Relaxed structures: LaRh2B2O

Shear strain was applied to LaRh2B2O between [110] and [001]. The strain is the decrease of the right angle between them, in hundredths of a radian. Indices refer to the conventional cell of the ordered crystal (I4/mmm). Only the atoms relaxed in the strained cells.

LaRh2B2O (I4/mmm), relaxed in vdW-DF3-opt1 (Quantum ESPRESSO):
{"group": "I4/mmm", "cell": {"a": 3.874, "c": 10.039}, "sites": [["B", "4e", 0, 0, 0.3477], ["La", "2a", 0, 0, 0], ["O", "2b", 0, 0, 0.5], ["Rh", "4d", 0, 0.5, 0.25]]}

LaRh2B2O (I4/mmm), relaxed in r2SCAN+SOC (our DFT code):
{"group": "I4/mmm", "cell": {"a": 3.885, "c": 10.08}, "sites": [["B", "4e", 0, 0, 0.3474], ["La", "2a", 0, 0, 0], ["O", "2b", 0, 0, 0.5], ["Rh", "4d", 0, 0.5, 0.25]]}

LaRh2B2O (I4/mmm), relaxed in rev-vdW-DF2 (CP2K):
{"group": "I4/mmm", "cell": {"a": 3.893, "c": 10.155}, "sites": [["B", "4e", 0, 0, 0.3466], ["La", "2a", 0, 0, 0], ["O", "2b", 0, 0, 0.5], ["Rh", "4d", 0, 0.5, 0.25]]}

LaRh2B2O (I4/mmm), +1.5% shear strain between [110] and [001], relaxed in r2SCAN (our DFT code):
{"group": "C2/m", "cell": {"a": 5.495, "b": 5.495, "c": 5.702, "beta": 117.94}, "sites": [["B", "4i", 0.1532, 0.5, 0.3053], ["La", "2a", 0, 0, 0], ["O", "2b", 0, 0.5, 0], ["Rh", "4h", 0, 0.2497, 0.5]]}

LaRh2B2O (I4/mmm), +1.5% shear strain between [110] and [001], relaxed in PBEsol (our DFT code):
{"group": "C2/m", "cell": {"a": 5.454, "b": 5.454, "c": 5.664, "beta": 117.92}, "sites": [["B", "4i", 0.1525, 0.5, 0.3037], ["La", "2a", 0, 0, 0], ["O", "2b", 0, 0.5, 0], ["Rh", "4h", 0, 0.2497, 0.5]]}

LaRh2B2O (I4/mmm), +1.5% shear strain between [110] and [001], relaxed in vdW-DF3-opt1 (Quantum ESPRESSO):
{"group": "C2/m", "cell": {"a": 5.479, "b": 5.479, "c": 5.682, "beta": 117.96}, "sites": [["B", "4i", 0.1529, 0.5, 0.3045], ["La", "2a", 0, 0, 0], ["O", "2b", 0, 0.5, 0], ["Rh", "4h", 0, 0.2497, 0.5]]}

LaRh2B2O (I4/mmm), +1.5% shear strain between [110] and [001], relaxed in r2SCAN+SOC (our DFT code):
{"group": "C2/m", "cell": {"a": 5.494, "b": 5.494, "c": 5.704, "beta": 117.93}, "sites": [["B", "4i", 0.1531, 0.5, 0.3051], ["La", "2a", 0, 0, 0], ["O", "2b", 0, 0.5, 0], ["Rh", "4h", 0, 0.2497, 0.5]]}

LaRh2B2O (I4/mmm), +1.5% shear strain between [110] and [001], relaxed in HSE06 (our DFT code):
{"group": "C2/m", "cell": {"a": 5.49, "b": 5.49, "c": 5.639, "beta": 118.27}, "sites": [["B", "4i", 0.1536, 0.5, 0.3064], ["La", "2a", 0, 0, 0], ["O", "2b", 0, 0.5, 0], ["Rh", "4h", 0, 0.2497, 0.5]]}

LaRh2B2O (I4/mmm), +1.5% shear strain between [110] and [001], relaxed in rev-vdW-DF2 (CP2K):
{"group": "C2/m", "cell": {"a": 5.506, "b": 5.506, "c": 5.739, "beta": 117.8}, "sites": [["B", "4i", 0.1541, 0.5, 0.3068], ["La", "2a", 0, 0, 0], ["O", "2b", 0, 0.5, 0], ["Rh", "4h", 0, 0.2497, 0.5]]}

LaRh2B2O (I4/mmm), +3% shear strain between [110] and [001], relaxed in r2SCAN (our DFT code):
{"group": "C2/m", "cell": {"a": 5.495, "b": 5.495, "c": 5.666, "beta": 117.28}, "sites": [["B", "4i", 0.1537, 0.5, 0.3052], ["La", "2a", 0, 0, 0], ["O", "2b", 0, 0.5, 0], ["Rh", "4h", 0, 0.2494, 0.5]]}

LaRh2B2O (I4/mmm), +3% shear strain between [110] and [001], relaxed in PBEsol (our DFT code):
{"group": "C2/m", "cell": {"a": 5.454, "b": 5.454, "c": 5.628, "beta": 117.25}, "sites": [["B", "4i", 0.1532, 0.5, 0.3037], ["La", "2a", 0, 0, 0], ["O", "2b", 0, 0.5, 0], ["Rh", "4h", 0, 0.2494, 0.5]]}

LaRh2B2O (I4/mmm), +3% shear strain between [110] and [001], relaxed in vdW-DF3-opt1 (Quantum ESPRESSO):
{"group": "C2/m", "cell": {"a": 5.48, "b": 5.479, "c": 5.647, "beta": 117.29}, "sites": [["B", "4i", 0.1536, 0.5, 0.3045], ["La", "2a", 0, 0, 0], ["O", "2b", 0, 0.5, 0], ["Rh", "4h", 0, 0.2494, 0.5]]}

LaRh2B2O (I4/mmm), +3% shear strain between [110] and [001], relaxed in r2SCAN+SOC (our DFT code):
{"group": "C2/m", "cell": {"a": 5.494, "b": 5.494, "c": 5.668, "beta": 117.26}, "sites": [["B", "4i", 0.1536, 0.5, 0.3051], ["La", "2a", 0, 0, 0], ["O", "2b", 0, 0.5, 0], ["Rh", "4h", 0, 0.2494, 0.5]]}

LaRh2B2O (I4/mmm), +3% shear strain between [110] and [001], relaxed in HSE06 (our DFT code):
{"group": "C2/m", "cell": {"a": 5.49, "b": 5.49, "c": 5.603, "beta": 117.6}, "sites": [["B", "4i", 0.154, 0.5, 0.3063], ["La", "2a", 0, 0, 0], ["O", "2b", 0, 0.5, 0], ["Rh", "4h", 0, 0.2494, 0.5]]}

LaRh2B2O (I4/mmm), +3% shear strain between [110] and [001], relaxed in rev-vdW-DF2 (CP2K):
{"group": "C2/m", "cell": {"a": 5.506, "b": 5.506, "c": 5.703, "beta": 117.13}, "sites": [["B", "4i", 0.1548, 0.5, 0.3067], ["La", "2a", 0, 0, 0], ["O", "2b", 0, 0.5, 0], ["Rh", "4h", 0, 0.2494, 0.5]]}

LaRh2B2O (I4/mmm), +4.5% shear strain between [110] and [001], relaxed in r2SCAN (our DFT code):
{"group": "C2/m", "cell": {"a": 5.496, "b": 5.495, "c": 5.63, "beta": 116.61}, "sites": [["B", "4i", 0.1542, 0.5, 0.3052], ["La", "2a", 0, 0, 0], ["O", "2b", 0, 0.5, 0], ["Rh", "4h", 0, 0.2491, 0.5]]}

LaRh2B2O (I4/mmm), +4.5% shear strain between [110] and [001], relaxed in PBEsol (our DFT code):
{"group": "C2/m", "cell": {"a": 5.455, "b": 5.454, "c": 5.592, "beta": 116.58}, "sites": [["B", "4i", 0.1539, 0.5, 0.3036], ["La", "2a", 0, 0, 0], ["O", "2b", 0, 0.5, 0], ["Rh", "4h", 0, 0.249, 0.5]]}

LaRh2B2O (I4/mmm), +4.5% shear strain between [110] and [001], relaxed in vdW-DF3-opt1 (Quantum ESPRESSO):
{"group": "C2/m", "cell": {"a": 5.481, "b": 5.479, "c": 5.611, "beta": 116.63}, "sites": [["B", "4i", 0.1542, 0.5, 0.3044], ["La", "2a", 0, 0, 0], ["O", "2b", 0, 0.5, 0], ["Rh", "4h", 0, 0.2491, 0.5]]}

LaRh2B2O (I4/mmm), +4.5% shear strain between [110] and [001], relaxed in r2SCAN+SOC (our DFT code):
{"group": "C2/m", "cell": {"a": 5.495, "b": 5.494, "c": 5.632, "beta": 116.59}, "sites": [["B", "4i", 0.1541, 0.5, 0.305], ["La", "2a", 0, 0, 0], ["O", "2b", 0, 0.5, 0], ["Rh", "4h", 0, 0.2491, 0.5]]}

LaRh2B2O (I4/mmm), +4.5% shear strain between [110] and [001], relaxed in HSE06 (our DFT code):
{"group": "C2/m", "cell": {"a": 5.491, "b": 5.49, "c": 5.567, "beta": 116.94}, "sites": [["B", "4i", 0.1544, 0.5, 0.3062], ["La", "2a", 0, 0, 0], ["O", "2b", 0, 0.5, 0], ["Rh", "4h", 0, 0.249, 0.5]]}

LaRh2B2O (I4/mmm), +4.5% shear strain between [110] and [001], relaxed in rev-vdW-DF2 (CP2K):
{"group": "C2/m", "cell": {"a": 5.507, "b": 5.506, "c": 5.667, "beta": 116.46}, "sites": [["B", "4i", 0.1554, 0.5, 0.3067], ["La", "2a", 0, 0, 0], ["O", "2b", 0, 0.5, 0], ["Rh", "4h", 0, 0.2492, 0.5]]}
